Relaxed structures from a DFT study of B on Ge's site next to interstitial O in Ge (Fd-3m)

They can include metastable forms and reference structures, such as a clean host or a free molecule. Learned potentials proposed many of the starting structures, and made any amorphous part.

A periodic cell (BGe255O, charge -1), relaxed in HSE06:
257
Lattice="-11.372 11.372 11.372 11.372 -11.372 11.372 11.372 11.372 -11.372" pbc="T T T"
Ge 8.537 8.544 -8.531
Ge 14.205 8.536 -8.538
Ge 7.113 7.117 -7.111
Ge 12.794 7.113 -7.11
Ge 9.971 9.997 -7.147
Ge 7.147 12.806 -7.147
Ge 8.522 5.689 -5.684
Ge 14.215 5.689 -5.686
Ge 5.684 8.527 -5.684
Ge 11.37 8.552 -5.709
Ge 8.534 11.376 -5.7
Ge 7.095 4.267 -4.26
Ge 12.793 4.266 -4.265
Ge 9.953 7.121 -4.279
Ge 7.112 9.955 -4.274
Ge 4.277 12.796 -4.279
Ge 11.369 5.693 -2.851
Ge 2.85 14.213 -2.851
Ge 8.519 2.843 -2.842
Ge 14.216 2.848 -2.841
Ge 5.657 5.669 -2.832
Ge 8.525 8.527 -2.849
Ge 5.688 11.372 -2.849
Ge 7.093 1.426 -1.417
Ge 12.795 1.424 -1.419
Ge 4.219 4.25 -1.407
Ge 9.948 4.265 -1.428
Ge 15.645 4.262 -1.42
Ge 1.414 7.09 -1.414
Ge 7.1 7.102 -1.429
Ge 12.796 7.106 -1.425
Ge 4.265 9.95 -1.426
Ge 9.949 9.949 -1.425
Ge 7.108 12.796 -1.424
Ge 4.262 15.639 -1.423
Ge 1.42 18.486 -1.418
Ge 8.519 0.001 0
Ge 14.216 0.003 0.004
Ge 2.738 0.07 -0.043
Ge 5.668 2.849 0.005
Ge 11.369 2.841 -0.002
Ge 17.072 2.839 -0.005
Ge 8.525 5.685 -0.005
Ge 14.219 5.684 -0.003
Ge 2.93 5.789 0.029
Ge 0.002 8.523 0.003
Ge 11.373 8.528 -0.004
Ge 5.73 8.571 -0.004
Ge 2.842 11.372 -0.005
Ge 8.547 11.391 -0.003
Ge 0.006 14.214 0.008
Ge 5.685 14.218 -0.002
Ge 2.842 17.062 0.001
O 0.978 3.329 0.481
Ge 1.416 -1.404 1.417
Ge 7.095 -1.416 1.424
Ge 12.793 -1.422 1.423
Ge 4.219 1.437 1.407
Ge 9.948 1.416 1.422
Ge 15.645 1.424 1.419
Ge 7.104 4.264 1.421
Ge 12.796 4.258 1.415
Ge 9.951 7.104 1.414
Ge 4.336 7.18 1.443
Ge 1.42 9.952 1.421
Ge 7.135 9.978 1.423
Ge -1.427 12.794 1.425
Ge 4.26 12.795 1.416
Ge 1.424 15.639 1.427
Ge -1.42 18.487 1.42
Ge 1.647 4.483 1.639
Ge 8.522 -2.84 2.845
Ge 14.215 -2.843 2.846
Ge 5.657 0.012 2.825
Ge 11.369 -0.008 2.85
Ge 17.071 0.002 2.838
Ge -0.027 0.073 2.757
Ge 8.525 2.839 2.841
Ge 14.219 2.84 2.841
Ge 11.371 5.675 2.831
Ge 17.063 5.677 2.834
Ge 8.539 8.532 2.838
Ge -0.003 11.371 2.844
Ge 5.684 11.379 2.836
Ge 2.844 14.216 2.846
Ge -0.004 17.062 2.844
Ge 2.93 2.872 2.946
Ge -0.027 5.742 2.899
Ge 5.71 5.7 2.857
Ge 2.852 8.548 2.852
Ge -2.852 14.213 2.852
Ge 1.414 1.429 4.247
Ge 12.794 7.091 4.248
Ge 7.112 -4.267 4.274
Ge 12.794 -4.267 4.269
Ge 4.259 -1.421 4.26
Ge 9.952 -1.436 4.278
Ge 15.644 -1.419 4.26
Ge 7.1 1.415 4.258
Ge 12.796 1.418 4.263
Ge -1.435 4.246 4.251
Ge 4.336 4.286 4.336
Ge 9.951 4.258 4.26
Ge 15.641 4.264 4.261
Ge 1.432 7.137 4.294
Ge 7.126 7.116 4.273
Ge -1.426 9.946 4.262
Ge 9.955 9.948 4.257
Ge 4.267 9.964 4.272
Ge 1.417 12.796 4.265
Ge 7.1 12.797 4.255
Ge -1.427 15.639 4.267
Ge 4.267 15.638 4.267
Ge 8.537 -5.688 5.701
Ge 14.205 -5.695 5.693
Ge 11.37 -2.866 5.709
Ge 5.684 -2.841 5.684
Ge 2.835 0.006 5.674
Ge 8.525 -0.006 5.684
Ge 14.218 -0.003 5.684
Ge 0.002 2.847 5.68
Ge 5.729 2.839 5.727
Ge 11.373 2.84 5.685
Ge 17.08 2.839 5.662
Ge -2.845 5.679 5.676
Ge 2.852 5.696 5.705
Ge 8.539 5.681 5.689
Ge 14.217 5.684 5.684
Ge 0.001 8.548 5.705
Ge 5.686 8.53 5.687
Ge 11.373 8.507 5.663
Ge -2.85 11.369 5.687
Ge 2.84 11.382 5.69
Ge 8.514 11.364 5.664
Ge -0.004 14.217 5.688
Ge 5.691 14.218 5.689
Ge 12.788 -7.112 7.125
Ge 4.272 -4.269 7.11
Ge 15.631 -4.269 7.107
Ge 1.425 -1.42 7.103
Ge 7.112 -1.43 7.111
Ge 12.797 -1.426 7.109
Ge -1.42 1.424 7.101
Ge 4.265 1.417 7.106
Ge 9.949 1.418 7.106
Ge -4.266 4.265 7.104
Ge 1.42 4.265 7.109
Ge 7.134 4.266 7.135
Ge 12.795 4.264 7.106
Ge -7.111 7.111 7.11
Ge -1.426 7.106 7.103
Ge 4.268 7.116 7.12
Ge 9.955 7.101 7.105
Ge 7.104 9.947 7.104
Ge 12.791 9.918 7.075
Ge -4.276 9.956 7.113
Ge 1.422 9.964 7.121
Ge -1.428 12.794 7.108
Ge 4.263 12.798 7.107
Ge 9.924 12.769 7.087
Ge 9.97 -4.303 7.154
Ge -7.153 12.811 7.152
Ge 5.699 -5.691 8.531
Ge 8.534 -2.857 8.533
Ge 14.207 -2.855 8.535
Ge 2.846 -2.844 8.526
Ge -0.001 -0.001 8.524
Ge 5.688 -0.006 8.529
Ge 11.371 -0.005 8.527
Ge -2.843 2.844 8.525
Ge 2.842 2.839 8.528
Ge 8.547 2.84 8.547
Ge -5.688 5.687 8.526
Ge -0.003 5.688 8.528
Ge 5.684 5.68 8.535
Ge 11.378 5.686 8.532
Ge -8.531 8.536 8.532
Ge -2.85 8.53 8.526
Ge 2.84 8.534 8.538
Ge 8.514 8.507 8.52
Ge 11.338 11.304 8.46
Ge -5.705 11.377 8.534
Ge -0.005 11.38 8.536
Ge 5.675 11.366 8.523
Ge 8.538 14.201 8.535
Ge 14.109 -8.572 8.599
Ge 11.345 -5.772 8.602
Ge 12.794 1.421 9.945
Ge 9.924 9.93 9.926
Ge 7.102 12.776 9.933
Ge 12.524 -9.944 9.957
Ge 7.148 -4.303 9.963
Ge 4.277 -1.436 9.953
Ge 9.952 -1.427 9.952
Ge 1.422 1.416 9.95
Ge 7.108 1.419 9.953
Ge -1.427 4.269 9.95
Ge 4.26 4.259 9.952
Ge 9.961 4.267 9.962
Ge -4.281 7.121 9.951
Ge 1.417 7.108 9.952
Ge 7.1 7.098 9.953
Ge -7.153 9.995 9.967
Ge -1.428 9.951 9.951
Ge 4.263 9.95 9.955
Ge 10.056 -7.344 10.054
B 11.318 -8.683 11.217
Ge 8.593 -5.773 11.336
Ge 5.708 -2.867 11.368
Ge 2.85 -0.007 11.37
Ge 8.529 -0.004 11.373
Ge 5.685 2.841 11.374
Ge 0.007 2.851 11.37
Ge -2.852 5.695 11.37
Ge 2.844 5.69 11.373
Ge 8.53 5.687 11.377
Ge -0.004 8.531 11.374
Ge 5.691 8.533 11.375
Ge 11.366 8.541 11.366
Ge -5.712 8.552 11.367
Ge 8.539 11.379 11.358
Ge 10.057 -9.846 12.557
Ge 7.125 -7.11 12.791
Ge 4.269 -4.267 12.792
Ge 9.937 -4.278 12.775
Ge 1.423 -1.423 12.792
Ge 7.106 -1.425 12.794
Ge -1.41 1.434 12.795
Ge 4.262 1.421 12.795
Ge -4.266 4.268 12.793
Ge 1.424 4.27 12.796
Ge 7.106 4.265 12.796
Ge -7.109 7.113 12.796
Ge -1.427 7.11 12.796
Ge 4.267 7.111 12.794
Ge 7.121 9.96 12.781
Ge 8.593 -8.565 14.127
Ge 8.527 -2.853 14.207
Ge 2.845 -2.845 14.213
Ge 0.006 0.004 14.215
Ge 5.684 -0.003 14.215
Ge -2.842 2.849 14.215
Ge 2.842 2.844 14.218
Ge -5.685 5.69 14.217
Ge -0.003 5.687 14.218
Ge 5.687 5.688 14.219
Ge 7.103 -4.268 15.633
Ge 4.261 -1.418 15.64
Ge 1.42 1.425 15.643
Ge 7.091 1.423 15.65
Ge -1.42 4.263 15.644
Ge 4.263 4.267 15.642
Ge 5.684 -2.844 17.057
Ge 2.841 0.003 17.065
Ge -0.006 2.838 17.07
Ge 5.66 2.838 17.081
Ge -4.252 4.252 18.488

A periodic cell (BGe255O, charge -1), relaxed in r2SCAN:
257
Lattice="-11.3521 11.3521 11.3521 11.3521 -11.3521 11.3521 11.3521 11.3521 -11.3521" pbc="T T T"
Ge 8.521 8.529 -8.516
Ge 7.099 7.104 -7.098
Ge 12.77 7.1 -7.097
Ge 9.952 9.979 -7.134
Ge 7.133 12.783 -7.134
Ge 8.505 5.678 -5.674
Ge 14.189 5.679 -5.676
Ge 5.673 8.512 -5.675
Ge 11.349 8.536 -5.699
Ge 8.518 11.356 -5.69
Ge 7.081 4.259 -4.252
Ge 12.77 4.258 -4.257
Ge 9.934 7.108 -4.272
Ge 7.098 9.937 -4.266
Ge 7.092 15.609 -4.26
Ge 8.503 2.837 -2.837
Ge 14.19 2.842 -2.836
Ge 5.645 5.658 -2.826
Ge 11.348 5.682 -2.846
Ge 8.509 8.511 -2.844
Ge 11.35 11.35 -2.843
Ge 5.676 11.352 -2.844
Ge 5.672 17.028 -2.841
Ge 7.079 1.423 -1.415
Ge 12.771 1.42 -1.418
Ge 4.208 4.242 -1.403
Ge 9.929 4.257 -1.425
Ge 15.617 4.254 -1.417
Ge 1.41 7.078 -1.411
Ge 7.086 7.088 -1.426
Ge 12.772 7.093 -1.422
Ge 4.256 9.932 -1.424
Ge 9.931 9.931 -1.423
Ge 7.094 12.773 -1.422
Ge 4.253 15.611 -1.42
Ge 1.416 18.453 -1.416
Ge 8.503 0.001 0
Ge 14.19 0.002 0.004
Ge 2.732 0.068 -0.043
Ge 5.657 2.843 0.006
Ge 11.348 2.835 -0.003
Ge 17.041 2.833 -0.005
Ge 8.509 5.674 -0.005
Ge 14.192 5.674 -0.003
Ge 2.924 5.781 0.029
Ge 0 8.508 0.004
Ge 11.352 8.513 -0.004
Ge 5.719 8.556 -0.005
Ge 2.835 11.351 -0.005
Ge 8.531 11.371 -0.003
Ge 0.005 14.188 0.008
Ge 5.674 14.192 -0.002
Ge 2.836 17.031 0.001
O 1.001 3.309 0.47
Ge 1.412 -1.402 1.414
Ge 7.081 -1.414 1.421
Ge 12.77 -1.42 1.42
Ge 4.208 1.435 1.404
Ge 9.929 1.413 1.419
Ge 15.617 1.42 1.416
Ge 12.772 4.249 1.411
Ge 7.091 4.256 1.418
Ge 9.932 7.091 1.411
Ge 4.328 7.168 1.44
Ge 1.416 9.934 1.419
Ge 7.121 9.961 1.42
Ge -1.425 12.771 1.423
Ge 4.251 12.773 1.413
Ge 1.42 15.611 1.425
Ge -1.419 18.454 1.417
Ge 1.647 4.477 1.639
Ge 8.505 -2.836 2.841
Ge 14.189 -2.839 2.841
Ge 5.645 0.011 2.82
Ge 11.348 -0.008 2.845
Ge 17.04 0.001 2.833
Ge -0.026 0.073 2.753
Ge 8.509 2.833 2.836
Ge 14.192 2.835 2.836
Ge 11.349 5.663 2.825
Ge 17.032 5.667 2.829
Ge 2.845 8.533 2.847
Ge 8.523 8.517 2.833
Ge -0.005 11.351 2.84
Ge 5.672 11.358 2.831
Ge -2.848 14.188 2.847
Ge 2.838 14.191 2.841
Ge -0.005 17.031 2.839
Ge 2.827 19.873 2.829
Ge 2.924 2.867 2.943
Ge -0.032 5.728 2.89
Ge 5.7 5.69 2.852
Ge 1.41 1.427 4.24
Ge -1.435 4.238 4.244
Ge 12.77 7.077 4.239
Ge 9.937 9.93 4.25
Ge 7.086 12.774 4.247
Ge 7.099 -4.261 4.266
Ge 12.77 -4.26 4.262
Ge 4.25 -1.419 4.252
Ge 9.934 -1.434 4.27
Ge 15.615 -1.417 4.252
Ge 7.086 1.411 4.25
Ge 12.772 1.415 4.256
Ge 9.932 4.249 4.253
Ge 4.328 4.278 4.33
Ge 15.613 4.255 4.254
Ge 1.427 7.121 4.284
Ge 7.112 7.104 4.266
Ge -1.425 9.928 4.255
Ge 4.258 9.946 4.265
Ge 1.413 12.773 4.257
Ge -1.426 15.611 4.259
Ge 4.258 15.609 4.26
Ge 8.521 -5.678 5.691
Ge 11.349 -2.861 5.698
Ge 5.673 -2.837 5.674
Ge 2.829 0.005 5.664
Ge 8.509 -0.006 5.673
Ge 14.192 -0.004 5.674
Ge 0 2.841 5.671
Ge 5.719 2.833 5.718
Ge 11.352 2.834 5.675
Ge 17.048 2.833 5.652
Ge -2.842 5.668 5.667
Ge 2.845 5.685 5.695
Ge 8.523 5.67 5.679
Ge 14.191 5.673 5.673
Ge 0 8.531 5.694
Ge 5.675 8.514 5.677
Ge 11.352 8.489 5.651
Ge -2.846 11.349 5.677
Ge 8.498 11.343 5.653
Ge 2.834 11.361 5.681
Ge -0.006 14.192 5.678
Ge 5.68 14.193 5.68
Ge 12.764 -7.1 7.113
Ge 4.263 -4.262 7.098
Ge 9.952 -4.296 7.141
Ge 15.602 -4.262 7.095
Ge 1.421 -1.418 7.09
Ge 7.098 -1.428 7.099
Ge 12.773 -1.424 7.096
Ge -1.419 1.421 7.089
Ge 4.256 1.414 7.094
Ge 9.931 1.415 7.093
Ge 15.62 1.421 7.081
Ge 1.416 4.257 7.096
Ge 7.121 4.258 7.123
Ge 12.771 4.255 7.093
Ge -7.1 7.098 7.098
Ge -1.425 7.093 7.09
Ge 4.258 7.103 7.108
Ge 9.937 7.088 7.092
Ge -4.27 9.938 7.1
Ge 1.419 9.945 7.107
Ge 7.09 9.929 7.091
Ge 12.768 9.897 7.06
Ge 9.905 12.747 7.074
Ge -7.141 12.787 7.139
Ge -1.427 12.771 7.096
Ge 4.255 12.776 7.095
Ge 11.314 11.279 8.441
Ge 5.688 -5.681 8.516
Ge 8.518 -2.852 8.518
Ge 14.181 -2.85 8.519
Ge 2.84 -2.84 8.511
Ge 5.676 -0.006 8.514
Ge 11.35 -0.005 8.512
Ge -2.839 2.839 8.51
Ge 2.835 2.833 8.513
Ge 8.531 2.835 8.533
Ge 14.195 2.836 8.507
Ge -0.005 5.677 8.513
Ge 5.672 5.669 8.52
Ge 11.357 5.675 8.517
Ge -8.517 8.52 8.516
Ge -2.846 8.515 8.511
Ge 2.834 8.518 8.523
Ge 8.498 8.491 8.506
Ge 5.665 11.346 8.509
Ge -5.696 11.357 8.519
Ge -0.006 11.358 8.521
Ge 14.084 -8.557 8.582
Ge 11.326 -5.761 8.587
Ge 7.133 -4.296 9.945
Ge 4.268 -1.433 9.935
Ge 9.933 -1.425 9.935
Ge 1.418 1.413 9.933
Ge 7.094 1.416 9.936
Ge 12.77 1.418 9.927
Ge -1.425 4.261 9.933
Ge 4.251 4.251 9.935
Ge 9.943 4.259 9.945
Ge -4.274 7.108 9.934
Ge 1.413 7.095 9.935
Ge 7.085 7.085 9.936
Ge -1.427 9.933 9.934
Ge 4.255 9.932 9.938
Ge 9.905 9.911 9.909
Ge -7.141 9.976 9.95
Ge 7.09 12.754 9.916
Ge 10.04 -7.328 10.039
B 11.307 -8.672 11.194
Ge 8.576 -5.763 11.317
Ge 5.696 -2.862 11.348
Ge 2.843 -0.008 11.35
Ge -2.848 5.685 11.35
Ge -5.703 8.536 11.347
Ge 11.345 8.525 11.346
Ge 8.525 11.361 11.339
Ge 8.513 -0.004 11.353
Ge 0.005 2.846 11.35
Ge 5.674 2.836 11.354
Ge 2.838 5.679 11.353
Ge 8.514 5.676 11.357
Ge -0.006 8.516 11.354
Ge 5.68 8.518 11.355
Ge 10.041 -9.828 12.539
Ge 7.111 -7.098 12.768
Ge 4.26 -4.26 12.77
Ge 9.917 -4.27 12.752
Ge 1.419 -1.421 12.77
Ge 7.092 -1.423 12.771
Ge -1.409 1.431 12.773
Ge 4.253 1.418 12.773
Ge -4.26 4.26 12.771
Ge 1.42 4.263 12.774
Ge 7.092 4.257 12.774
Ge -7.098 7.1 12.773
Ge -1.426 7.097 12.774
Ge 4.258 7.098 12.772
Ge 7.108 9.943 12.758
Ge 8.576 -8.55 14.104
Ge 2.839 -2.841 14.187
Ge 8.51 -2.848 14.183
Ge 0.005 0.003 14.19
Ge 5.672 -0.003 14.19
Ge -2.838 2.843 14.191
Ge 2.836 2.839 14.193
Ge -5.676 5.68 14.193
Ge -0.005 5.677 14.193
Ge 5.676 5.678 14.194
Ge 7.089 -4.261 15.606
Ge 4.252 -1.417 15.612
Ge 1.416 1.422 15.615
Ge 7.078 1.42 15.622
Ge -1.419 4.255 15.616
Ge 4.254 4.259 15.614
Ge 5.673 -2.839 17.027
Ge 2.835 0.002 17.035
Ge -0.007 2.832 17.039
Ge 2.827 5.667 17.035
Ge 5.649 2.833 17.05
Ge -4.244 4.244 18.457
Ge -2.827 2.825 19.875
Ge 1.152 1.416 21.282
